Relaxed structures from a DFT study of interstitial C near the interface of SiO2 on the polar faces of 4H-SiC

They can include metastable forms and reference structures, such as a clean host or a free molecule. Learned potentials proposed many of the starting structures, and made any amorphous part.

A periodic cell (C92H8O63Si120), relaxed in HSE06:
283
Lattice="11.0972 0 0 -0.4268 11.089 0 -0.8096 0.6209 25.9901" pbc="T T T"
C 4.045 4.655 0.519
C 3.135 7.655 0.634
C 4.921 1.666 0.728
C 0.931 5.335 0.725
C 6.129 6.9 0.689
C 8.226 9.092 0.743
C 5.338 9.943 0.661
C 10.818 0.166 0.788
C 7.936 1.107 0.793
C 1.873 2.416 0.768
C 9.981 3.099 0.816
C 7.008 3.93 0.816
C 9.15 6.124 0.804
C 0.152 8.336 0.808
C 2.309 10.589 0.756
Si 3.628 2.917 1.243
Si 2.732 5.87 1.167
Si 5.706 5.164 1.306
Si 4.864 8.163 1.262
Si 1.872 8.858 1.349
Si 7.017 10.408 1.348
Si 1.449 0.697 1.382
Si 6.554 2.221 1.41
Si 0.588 3.611 1.392
Si 8.708 4.369 1.411
Si -0.253 6.625 1.438
Si 7.817 7.362 1.361
Si 9.958 9.549 1.392
Si 4.021 11.107 1.392
Si 9.613 1.419 1.532
C 2.728 5.873 3.122
C 3.599 2.931 3.182
C 5.708 5.151 3.205
C 7.85 7.356 3.239
C 4.863 8.132 3.174
C 1.884 8.836 3.236
C 7.012 10.354 3.231
C 1.453 0.699 3.265
C 6.578 2.192 3.285
C 0.602 3.641 3.271
C 8.717 4.398 3.279
C -0.245 6.606 3.291
C 9.978 9.557 3.269
C 4.018 11.057 3.265
C 9.585 1.426 3.36
Si 2.326 4.155 3.828
Si 4.429 6.387 3.803
Si 1.478 7.102 3.848
Si 6.567 8.606 3.84
Si 6.146 0.47 3.891
Si 3.168 1.212 3.866
Si 0.2 1.928 3.931
Si 8.282 2.672 3.914
Si 5.285 3.425 3.861
Si 10.429 4.876 3.898
Si 7.416 5.63 3.864
Si 9.561 7.837 3.892
Si 3.587 9.337 3.867
Si 0.603 10.058 3.885
Si 8.713 10.788 3.92
C 2.33 4.153 5.739
C 4.439 6.378 5.716
C 1.478 7.098 5.744
C 6.573 8.591 5.738
C 6.154 0.444 5.773
C 3.171 1.197 5.767
C 0.191 1.923 5.803
C 8.286 2.66 5.788
C 5.297 3.411 5.757
C 10.431 4.875 5.775
C 7.428 5.623 5.752
C 9.569 7.833 5.773
C 3.594 9.326 5.762
C 0.608 10.055 5.778
C 8.711 10.781 5.793
Si 1.471 0.692 6.409
Si 9.569 1.422 6.394
Si 6.572 2.166 6.387
Si 3.598 2.918 6.392
Si 0.629 3.655 6.385
Si 8.716 4.389 6.38
Si 5.713 5.142 6.36
Si 2.751 5.871 6.378
Si -0.228 6.603 6.371
Si 7.85 7.353 6.365
Si 4.87 8.092 6.373
Si 1.895 8.82 6.389
Si 9.999 9.555 6.404
Si 7.001 10.302 6.403
Si 4.021 11.048 6.397
C 5.716 5.134 8.243
C -0.219 6.601 8.246
C 7.854 7.353 8.239
C 1.471 0.688 8.296
C 9.569 1.409 8.263
C 6.572 2.146 8.266
C 3.604 2.904 8.289
C 0.637 3.647 8.261
C 8.723 4.378 8.255
C 2.752 5.862 8.277
C 4.878 8.083 8.266
C 1.899 8.815 8.279
C 10.004 9.554 8.286
C 7.006 10.298 8.292
C 4.025 11.038 8.291
Si 6.983 3.877 8.837
Si 9.156 6.134 8.825
Si 7.867 0.936 8.92
Si 4.874 1.669 8.942
Si 1.902 2.418 8.927
Si 10.034 3.123 8.852
Si 4.026 4.627 8.917
Si 1.047 5.364 8.91
Si 6.156 6.85 8.889
Si 3.182 7.583 8.916
Si 0.191 8.318 8.902
Si 8.29 9.064 8.905
Si 5.301 9.801 8.924
Si 2.324 10.539 8.917
Si -0.671 11.284 8.912
C 10.05 3.102 10.711
C 6.979 3.858 10.686
C 9.16 6.131 10.672
C 7.876 0.932 10.828
C 1.904 2.419 10.831
C 4.035 4.619 10.822
C 1.05 5.352 10.818
C 6.163 6.84 10.783
C 3.191 7.577 10.82
C 0.191 8.305 10.79
C 8.293 9.055 10.796
C 5.306 9.793 10.826
C 2.324 10.533 10.804
C -0.672 11.284 10.801
C 4.876 1.659 10.868
Si 8.729 4.363 11.091
Si 1.469 0.684 11.408
Si 5.769 5.101 11.387
Si -0.259 6.569 11.393
Si 7.88 7.307 11.384
Si 1.895 8.806 11.416
Si 10.011 9.551 11.394
Si 7.019 10.287 11.439
Si 9.585 1.434 11.457
Si 6.603 2.172 11.45
Si 3.598 2.909 11.499
Si 0.601 3.63 11.457
Si 2.763 5.852 11.454
Si 4.9 8.067 11.462
Si 4.019 11.006 11.478
C 8.739 4.338 12.814
C 1.478 0.678 13.264
C 5.819 5.08 13.265
C -0.282 6.531 13.291
C 7.903 7.268 13.276
C 1.88 8.795 13.289
C 10.018 9.559 13.262
C 7.024 10.278 13.326
C 9.584 1.452 13.437
C 6.622 2.175 13.381
C 0.564 3.626 13.409
C 2.786 5.859 13.359
C 4.924 8.051 13.4
C 4.021 10.978 13.399
C 3.584 2.921 13.458
Si 10.194 4.793 13.841
Si 7.639 5.437 13.788
Si 9.599 7.812 13.836
Si 8.357 2.882 13.873
Si 4.559 6.294 13.922
Si 1.422 7.071 13.892
Si 0.621 10.044 13.878
Si 8.731 10.77 13.934
Si 6.172 0.423 13.96
Si 3.164 1.146 13.958
Si 0.228 1.872 13.995
Si 5.351 3.412 13.955
Si 2.249 4.193 14.037
Si 6.668 8.523 13.955
Si 3.561 9.209 14.024
C 8.72 4.408 15.13
H 1.261 7.141 15.34
O 9.549 7.929 15.465
O 0.678 10.203 15.522
O 6.071 0.407 15.576
O 2.961 1.02 15.589
O 5.522 3.615 15.584
O 4.803 6.146 15.55
O 7 8.545 15.585
O 3.345 8.908 15.638
O 8.739 10.493 15.564
O 0.441 1.647 15.654
O 2.003 4.461 15.655
Si 8.496 8.979 16.123
Si 1.541 0.528 16.215
H 8.703 4.447 16.215
Si 5.197 4.896 16.516
Si 6.239 0.685 17.14
H 10.423 1.736 17.057
Si 2.413 5.1 17.093
O 2.449 6.715 17.083
Si 3.113 8.197 17.089
O 7.466 1.712 17.325
O 3.895 4.546 17.402
O 6.284 5.239 17.655
O 8.766 8.886 17.688
O 4.906 1.382 17.751
O 4.576 8.113 17.758
O 6.095 10.338 17.848
O 1.242 11.453 17.814
O 10.045 1.492 17.911
O 2.148 9.068 18.046
O 1.532 4.533 18.324
Si 8.636 2.083 18.371
O 8.725 3.701 18.517
Si 5.604 8.998 18.617
O 8.968 6.401 18.701
Si 8.416 7.912 18.924
Si 1.518 10.271 18.915
O 6.806 8.01 19.045
Si 4.581 2.148 19.143
Si 5.895 4.975 19.247
O 3.02 2.531 19.256
O 5.511 3.417 19.398
Si 8.714 4.998 19.488
Si 1.913 3.634 19.633
O 0.121 9.904 19.619
H 4.844 5.862 19.734
O 8.234 1.345 19.758
O 4.862 9.479 19.955
O 7.239 5.164 20.131
O 0.551 2.93 20.152
O 2.533 10.618 20.152
O 5.004 1.091 20.29
O 9.094 8.5 20.252
O 9.803 4.762 20.649
Si 4.083 10.69 20.65
Si -0.929 9.57 20.793
O 2.47 4.55 20.869
Si 8.774 1.04 21.24
Si -0.48 3.505 21.273
O 9.365 10.879 21.287
O 9.59 2.353 21.715
O 1.078 6.546 21.786
O -0.158 8.891 22.045
O 7.475 0.721 22.18
Si 1.701 5.1 22.191
O 4.589 10.582 22.2
O 0.446 4.084 22.482
Si 0.201 7.494 22.753
Si 5.628 11.618 22.909
O 9.92 6.733 23.178
O 5.286 1.818 23.384
O 2.603 5.288 23.509
O 1.109 7.698 24.079
O 8.698 4.519 24.155
O 2.754 1.484 24.347
O 9.656 2.12 24.347
O 5.059 6.009 24.314
O 3.838 8.187 24.276
O 6.514 8.446 24.276
O 2.057 9.994 24.264
O 8.534 10.54 24.357
O -0.078 11.391 24.358
O 4.263 3.575 24.475
Si 9.503 5.91 24.494
O 5.956 10.905 24.464
Si 3.745 5.044 24.644
H 3.97 10.44 24.555
Si 4.307 1.936 24.776
Si 5.237 7.54 24.817
Si 2.323 8.495 24.773
Si 9.982 0.644 24.919
Si 7.193 9.798 24.914
Si 1.451 11.343 24.887
Si 8.701 3.189 25.098
C 4.544 11.07 25.214
O -0.198 5.675 25.321
O 7.356 2.205 25.397
O 8.482 6.849 25.352
H 0.999 3.044 25.662
H 6.218 4.509 25.713
H -0.68 8.913 25.703

A periodic cell (C92H8O63Si120, charge -1, net moment 1 μB), relaxed in HSE06:
283
Lattice="11.0972 0 0 -0.4268 11.089 0 -0.8096 0.6209 25.9901" pbc="T T T"
C 4.03 4.639 0.541
C 3.119 7.646 0.644
C 0.925 5.314 0.74
C 6.102 6.894 0.72
C 8.221 9.074 0.718
C 10.812 0.147 0.802
C 7.905 1.09 0.797
C 4.891 1.67 0.793
C 1.86 2.403 0.795
C 9.967 3.072 0.814
C 6.991 3.918 0.841
C 9.143 6.099 0.814
C 0.145 8.319 0.83
C 5.252 9.922 0.76
C 2.293 10.583 0.779
Si 2.722 5.861 1.173
Si 3.61 2.91 1.278
Si 5.69 5.156 1.323
Si 4.832 8.156 1.303
Si 6.983 10.377 1.298
Si 1.433 0.682 1.395
Si 6.53 2.208 1.432
Si 0.57 3.592 1.401
Si 8.696 4.346 1.414
Si -0.263 6.61 1.445
Si 7.805 7.356 1.351
Si 1.862 8.853 1.357
Si 9.938 9.531 1.393
Si 3.986 11.101 1.442
Si 9.592 1.392 1.53
C 2.715 5.867 3.139
C 3.578 2.929 3.217
C 5.692 5.141 3.227
C 7.84 7.346 3.243
C 4.844 8.116 3.211
C 6.997 10.342 3.222
C 1.437 0.692 3.286
C 6.564 2.184 3.311
C 0.585 3.631 3.285
C 8.705 4.385 3.289
C -0.256 6.595 3.303
C 1.872 8.831 3.252
C 9.964 9.547 3.279
C 3.988 11.062 3.319
C 9.568 1.414 3.366
Si 2.307 4.152 3.842
Si 4.414 6.378 3.822
Si 6.556 8.601 3.84
Si 6.133 0.457 3.896
Si 3.147 1.211 3.894
Si 0.18 1.917 3.938
Si 8.268 2.661 3.921
Si 5.269 3.416 3.877
Si 10.414 4.867 3.904
Si 7.403 5.622 3.866
Si 1.466 7.096 3.856
Si 9.547 7.828 3.894
Si 3.572 9.334 3.886
Si 0.587 10.051 3.892
Si 8.691 10.775 3.916
C 4.425 6.369 5.737
C 6.562 8.585 5.747
C 6.144 0.436 5.787
C 3.153 1.197 5.796
C 0.175 1.918 5.815
C 8.275 2.655 5.801
C 5.283 3.405 5.777
C 2.313 4.151 5.757
C 10.417 4.87 5.786
C 7.416 5.617 5.762
C 1.465 7.094 5.757
C 9.557 7.827 5.781
C 3.579 9.32 5.784
C 0.595 10.05 5.791
C 8.698 10.775 5.799
Si 1.454 0.688 6.419
Si 9.555 1.415 6.399
Si 6.56 2.159 6.393
Si 3.583 2.916 6.405
Si 0.614 3.65 6.392
Si 8.703 4.383 6.385
Si 5.701 5.136 6.369
Si 2.736 5.867 6.389
Si -0.241 6.599 6.376
Si 7.838 7.348 6.368
Si 4.858 8.087 6.38
Si 1.881 8.816 6.398
Si 9.985 9.55 6.406
Si 6.989 10.296 6.408
Si 4.009 11.045 6.404
C 7.843 7.349 8.247
C 1.458 0.685 8.309
C 9.558 1.406 8.272
C 6.562 2.143 8.277
C 3.593 2.904 8.304
C 0.625 3.645 8.272
C 8.712 4.375 8.265
C 5.706 5.131 8.256
C 2.741 5.86 8.29
C -0.231 6.598 8.255
C 4.868 8.08 8.278
C 1.887 8.812 8.291
C 9.992 9.55 8.293
C 6.996 10.294 8.301
C 4.015 11.036 8.303
Si 6.973 3.875 8.843
Si 9.145 6.131 8.831
Si 7.856 0.933 8.925
Si 4.864 1.668 8.949
Si 1.891 2.417 8.934
Si 10.022 3.12 8.857
Si 4.015 4.626 8.926
Si 1.036 5.362 8.916
Si 6.147 6.848 8.895
Si 3.171 7.582 8.922
Si 0.18 8.316 8.907
Si 8.279 9.06 8.909
Si 5.291 9.799 8.929
Si 2.313 10.537 8.923
Si -0.683 11.28 8.917
C 10.041 3.102 10.718
C 6.971 3.858 10.694
C 9.151 6.131 10.679
C 7.867 0.932 10.835
C 1.895 2.42 10.839
C 4.026 4.62 10.833
C 1.041 5.353 10.826
C 6.154 6.84 10.791
C 3.182 7.578 10.828
C 0.181 8.305 10.797
C 8.284 9.054 10.803
C 5.298 9.793 10.833
C 2.315 10.533 10.81
C -0.681 11.284 10.809
C 4.867 1.661 10.877
Si 8.72 4.364 11.095
Si 1.462 0.683 11.41
Si 5.76 5.102 11.392
Si -0.268 6.57 11.399
Si 7.871 7.308 11.39
Si 1.885 8.807 11.421
Si 10.002 9.551 11.399
Si 7.011 10.287 11.442
Si 9.576 1.434 11.461
Si 6.595 2.173 11.455
Si 3.59 2.91 11.505
Si 0.592 3.632 11.46
Si 2.754 5.854 11.459
Si 4.892 8.069 11.467
Si 4.011 11.006 11.481
C 8.733 4.341 12.819
C 1.474 0.679 13.264
C 5.812 5.083 13.27
C -0.29 6.534 13.298
C 7.896 7.271 13.284
C 1.872 8.799 13.294
C 10.01 9.561 13.266
C 7.018 10.28 13.328
C 9.58 1.456 13.441
C 6.616 2.179 13.386
C 0.558 3.632 13.412
C 2.779 5.864 13.365
C 4.917 8.057 13.406
C 4.015 10.982 13.4
C 3.577 2.924 13.467
Si 10.187 4.796 13.845
Si 7.633 5.439 13.793
Si 9.591 7.815 13.843
Si 8.351 2.885 13.879
Si 4.553 6.299 13.924
Si 1.414 7.075 13.898
Si 0.613 10.047 13.882
Si 8.725 10.775 13.935
Si 6.167 0.426 13.959
Si 3.16 1.146 13.963
Si 0.229 1.875 13.987
Si 5.345 3.416 13.961
Si 2.243 4.198 14.043
Si 6.662 8.528 13.962
Si 3.553 9.216 14.027
C 8.714 4.412 15.134
H 1.252 7.146 15.345
O 9.542 7.937 15.472
O 0.663 10.21 15.526
O 6.07 0.406 15.572
O 2.964 1.008 15.593
O 0.464 1.663 15.64
O 5.519 3.626 15.588
O 4.804 6.157 15.55
O 6.997 8.554 15.591
O 3.327 8.93 15.639
O 8.734 10.503 15.564
O 1.996 4.475 15.659
Si 8.492 8.992 16.129
Si 1.541 0.528 16.224
H 8.697 4.454 16.219
Si 5.198 4.91 16.519
H 10.47 1.843 16.948
Si 6.261 0.715 17.131
Si 2.412 5.121 17.094
O 2.453 6.736 17.076
Si 3.112 8.22 17.094
O 7.498 1.738 17.271
O 3.893 4.566 17.4
O 4.934 1.431 17.724
O 6.286 5.257 17.652
O 4.587 8.141 17.731
O 8.769 8.916 17.692
O 10.098 1.593 17.803
O 6.111 10.371 17.847
O 1.239 11.454 17.82
O 2.146 9.078 18.06
Si 8.684 2.127 18.301
O 1.53 4.567 18.325
O 8.731 3.747 18.475
Si 5.603 9.029 18.607
O 8.97 6.437 18.689
Si 8.413 7.943 18.93
Si 1.512 10.28 18.937
O 6.803 8.037 19.036
Si 4.585 2.171 19.126
O 3.023 2.558 19.215
Si 5.907 4.995 19.25
O 5.511 3.442 19.397
Si 8.729 5.026 19.467
Si 1.921 3.654 19.625
O 0.111 9.917 19.635
O 8.342 1.348 19.664
H 4.862 5.89 19.736
O 4.833 9.498 19.922
O 0.562 2.943 20.133
O 7.258 5.182 20.121
O 2.523 10.634 20.168
O 4.986 1.105 20.255
O 9.081 8.526 20.262
O 9.832 4.788 20.613
Si 4.082 10.711 20.658
Si -0.938 9.588 20.82
O 2.484 4.557 20.865
Si 8.773 1.079 21.19
Si -0.468 3.525 21.253
O 9.353 10.9 21.301
O 9.594 2.385 21.68
O 1.105 6.549 21.798
O 7.404 0.867 21.998
O -0.168 8.876 22.052
Si 1.72 5.097 22.2
O 4.609 10.587 22.177
O 0.451 4.093 22.466
Si 0.216 7.487 22.77
Si 5.697 11.573 22.93
O 9.947 6.7 23.19
O 5.294 1.712 23.489
O 2.619 5.242 23.519
O 8.738 4.468 24.146
O 1.132 7.685 24.088
O 2.026 9.99 24.244
O 6.369 10.795 24.169
O 2.694 1.574 24.336
O 9.561 2.007 24.332
O 5.046 5.985 24.349
O 3.855 8.187 24.292
O 6.581 8.311 24.322
O 8.802 10.298 24.425
O -0.016 11.467 24.374
O 4.301 3.54 24.522
Si 9.53 5.862 24.502
H 4.18 10.385 24.585
Si 3.752 4.998 24.669
Si 4.269 1.876 24.833
Si 5.243 7.519 24.844
Si 2.338 8.511 24.778
Si 7.317 9.708 24.84
Si 1.509 11.365 24.901
Si 9.6 11.658 24.927
Si 8.679 3.134 25.091
O -0.171 5.636 25.331
O 7.3 2.226 25.416
O 8.517 6.797 25.366
C 4.2 11.102 25.386
H 1.003 3.025 25.688
H 6.193 4.483 25.74
H -0.687 8.902 25.725

A periodic cell (C92H8O63Si120, charge -2), relaxed in HSE06:
283
Lattice="11.0972 0 0 -0.4268 11.089 0 -0.8096 0.6209 25.9901" pbc="T T T"
C 4.03 4.647 0.538
C 3.109 7.656 0.635
C 0.924 5.316 0.748
C 6.098 6.916 0.723
C 8.231 9.085 0.72
C 5.218 9.943 0.713
C 10.807 0.158 0.822
C 7.899 1.101 0.783
C 4.874 1.683 0.808
C 1.856 2.405 0.809
C 9.966 3.076 0.819
C 6.989 3.929 0.845
C 9.141 6.102 0.815
C 0.142 8.324 0.839
C 2.274 10.583 0.847
Si 2.723 5.874 1.162
Si 6.95 10.382 1.244
Si 3.605 2.913 1.279
Si 5.689 5.172 1.316
Si 7.804 7.369 1.342
Si 4.814 8.192 1.284
Si 1.429 0.678 1.403
Si 6.515 2.213 1.419
Si 0.569 3.592 1.404
Si 8.694 4.349 1.413
Si -0.265 6.617 1.443
Si 1.859 8.867 1.363
Si 9.939 9.544 1.394
Si 3.974 11.095 1.429
Si 9.584 1.392 1.527
C 2.712 5.872 3.14
C 3.572 2.939 3.228
C 5.689 5.148 3.227
C 7.839 7.352 3.242
C 4.839 8.123 3.209
C 6.988 10.346 3.202
C 1.431 0.702 3.306
C 6.563 2.19 3.31
C 0.581 3.636 3.294
C 8.702 4.39 3.293
C -0.259 6.599 3.306
C 1.869 8.829 3.267
C 9.962 9.551 3.287
C 3.99 11.071 3.33
C 9.561 1.42 3.37
Si 2.304 4.158 3.842
Si 4.411 6.387 3.814
Si 6.55 8.61 3.825
Si 6.129 0.459 3.887
Si 3.146 1.214 3.892
Si 0.175 1.921 3.94
Si 8.262 2.665 3.917
Si 5.266 3.42 3.87
Si 10.411 4.872 3.902
Si 7.4 5.628 3.86
Si 1.464 7.101 3.856
Si 9.545 7.834 3.89
Si 3.57 9.343 3.882
Si 0.587 10.057 3.892
Si 8.681 10.777 3.904
C 4.422 6.373 5.738
C 6.559 8.589 5.745
C 6.145 0.44 5.789
C 3.15 1.201 5.803
C 0.17 1.922 5.824
C 8.271 2.659 5.803
C 5.281 3.409 5.779
C 2.309 4.155 5.763
C 10.413 4.874 5.791
C 7.413 5.621 5.763
C 1.462 7.095 5.764
C 9.555 7.829 5.784
C 3.577 9.322 5.789
C 0.592 10.052 5.798
C 8.693 10.777 5.798
Si 1.452 0.691 6.416
Si 9.55 1.417 6.395
Si 6.558 2.161 6.389
Si 3.581 2.919 6.401
Si 0.611 3.653 6.391
Si 8.7 4.386 6.381
Si 5.698 5.139 6.364
Si 2.734 5.87 6.387
Si -0.244 6.601 6.374
Si 7.834 7.352 6.362
Si 4.856 8.09 6.374
Si 1.879 8.819 6.395
Si 9.982 9.554 6.401
Si 6.987 10.299 6.402
Si 4.008 11.048 6.399
C 7.841 7.35 8.248
C 1.455 0.686 8.314
C 9.555 1.406 8.275
C 6.56 2.144 8.279
C 3.591 2.905 8.307
C 0.623 3.646 8.276
C 8.71 4.376 8.268
C 5.705 5.132 8.258
C 2.74 5.861 8.294
C -0.233 6.599 8.259
C 4.867 8.081 8.279
C 1.885 8.813 8.295
C 9.99 9.551 8.295
C 6.994 10.295 8.303
C 4.014 11.037 8.306
Si 6.97 3.875 8.841
Si 9.143 6.132 8.829
Si 7.854 0.933 8.922
Si 4.862 1.668 8.946
Si 1.889 2.417 8.932
Si 10.02 3.12 8.855
Si 4.014 4.626 8.924
Si 1.034 5.363 8.915
Si 6.145 6.848 8.892
Si 3.17 7.583 8.921
Si 0.178 8.317 8.905
Si 8.277 9.061 8.906
Si 5.289 9.8 8.927
Si 2.312 10.538 8.921
Si -0.686 11.281 8.915
C 10.04 3.1 10.72
C 6.969 3.857 10.695
C 9.149 6.129 10.681
C 7.865 0.93 10.837
C 1.894 2.418 10.842
C 4.025 4.618 10.835
C 1.04 5.351 10.828
C 6.154 6.838 10.792
C 3.181 7.576 10.831
C 0.181 8.303 10.799
C 8.284 9.052 10.804
C 5.297 9.792 10.835
C 2.315 10.531 10.812
C -0.682 11.282 10.811
C 4.866 1.659 10.879
Si 8.719 4.362 11.094
Si 1.461 0.681 11.409
Si 5.759 5.1 11.39
Si -0.269 6.568 11.397
Si 7.87 7.306 11.388
Si 1.885 8.806 11.42
Si 10.001 9.549 11.398
Si 7.01 10.285 11.441
Si 9.575 1.432 11.46
Si 6.593 2.171 11.454
Si 3.589 2.908 11.505
Si 0.591 3.629 11.459
Si 2.753 5.852 11.458
Si 4.891 8.067 11.465
Si 4.01 11.004 11.481
C 8.732 4.337 12.819
C 1.474 0.675 13.266
C 5.812 5.08 13.27
C -0.29 6.53 13.298
C 7.896 7.267 13.283
C 1.872 8.795 13.295
C 10.01 9.557 13.268
C 7.019 10.276 13.329
C 9.579 1.451 13.445
C 6.616 2.175 13.387
C 0.557 3.627 13.414
C 2.779 5.86 13.367
C 4.917 8.052 13.407
C 4.016 10.978 13.403
C 3.576 2.92 13.469
Si 10.187 4.792 13.845
Si 7.632 5.435 13.792
Si 9.591 7.811 13.841
Si 8.35 2.881 13.879
Si 4.554 6.295 13.925
Si 1.414 7.071 13.898
Si 0.613 10.043 13.883
Si 8.725 10.769 13.938
Si 6.168 0.421 13.961
Si 3.159 1.141 13.965
Si 0.229 1.871 13.991
Si 5.345 3.412 13.961
Si 2.243 4.194 14.043
Si 6.662 8.523 13.961
Si 3.554 9.211 14.028
C 8.713 4.409 15.135
H 1.251 7.142 15.346
O 9.543 7.927 15.47
O 0.664 10.203 15.527
O 6.081 0.396 15.574
O 2.963 1 15.595
O 0.466 1.655 15.644
O 5.521 3.621 15.588
O 4.807 6.151 15.551
O 6.997 8.543 15.59
O 3.333 8.918 15.641
O 8.734 10.491 15.568
O 1.996 4.468 15.66
Si 8.492 8.979 16.132
Si 1.541 0.519 16.229
H 8.696 4.45 16.22
Si 5.2 4.904 16.52
H 10.462 1.828 16.95
Si 6.266 0.694 17.136
Si 2.413 5.11 17.097
O 2.455 6.725 17.078
Si 3.12 8.208 17.098
O 7.5 1.716 17.288
O 3.895 4.558 17.398
O 4.934 1.407 17.719
O 6.288 5.248 17.654
O 4.595 8.122 17.734
O 8.77 8.889 17.693
O 10.098 1.566 17.804
O 6.115 10.347 17.845
O 1.241 11.436 17.823
O 2.157 9.068 18.061
Si 8.688 2.097 18.32
O 1.532 4.548 18.323
O 8.733 3.719 18.486
Si 5.607 9.011 18.617
O 8.969 6.41 18.698
Si 8.42 7.92 18.939
Si 1.522 10.265 18.947
O 6.809 8.019 19.043
Si 4.584 2.146 19.123
O 3.021 2.532 19.195
Si 5.909 4.973 19.252
O 5.509 3.421 19.38
Si 8.733 4.998 19.481
Si 1.922 3.627 19.622
O 0.124 9.887 19.637
O 8.355 1.31 19.677
H 4.864 5.868 19.738
O 4.834 9.483 19.926
O 0.559 2.921 20.122
O 7.257 5.155 20.125
O 4.994 1.086 20.249
O 2.534 10.622 20.17
O 9.096 8.502 20.262
O 9.833 4.757 20.624
Si 4.093 10.697 20.677
Si -0.914 9.552 20.836
O 2.501 4.518 20.855
Si 8.786 1.037 21.21
Si -0.459 3.493 21.263
O 9.379 10.867 21.306
O 9.603 2.353 21.681
O 1.116 6.499 21.781
O 7.421 0.808 22.01
O -0.139 8.824 22.048
Si 1.742 5.056 22.2
O 4.625 10.571 22.186
O 0.471 4.055 22.463
Si 0.249 7.439 22.78
Si 5.699 11.569 22.962
O 9.965 6.673 23.191
O 5.312 1.744 23.436
O 2.659 5.194 23.501
O 8.753 4.453 24.14
O 1.186 7.572 24.084
O 1.856 9.916 24.145
O 6.357 10.811 24.217
O 2.684 1.676 24.275
O 9.611 2.006 24.344
O 5.052 6.023 24.347
O 3.864 8.225 24.292
O 6.604 8.335 24.326
O 8.838 10.332 24.43
O 4.4 3.569 24.55
Si 9.536 5.847 24.509
H 4.115 10.465 24.531
O 0.116 11.522 24.515
Si 3.786 5.002 24.672
Si 4.266 1.889 24.797
Si 5.25 7.558 24.844
Si 2.328 8.521 24.754
Si 7.352 9.737 24.846
Si 9.71 11.667 24.943
Si 1.78 11.345 24.963
Si 8.707 3.119 25.09
O -0.173 5.619 25.344
C 3.884 11.133 25.347
O 7.317 2.237 25.405
O 8.52 6.785 25.365
H 1.007 2.999 25.701
H 6.199 4.489 25.744
H -0.678 8.92 25.734
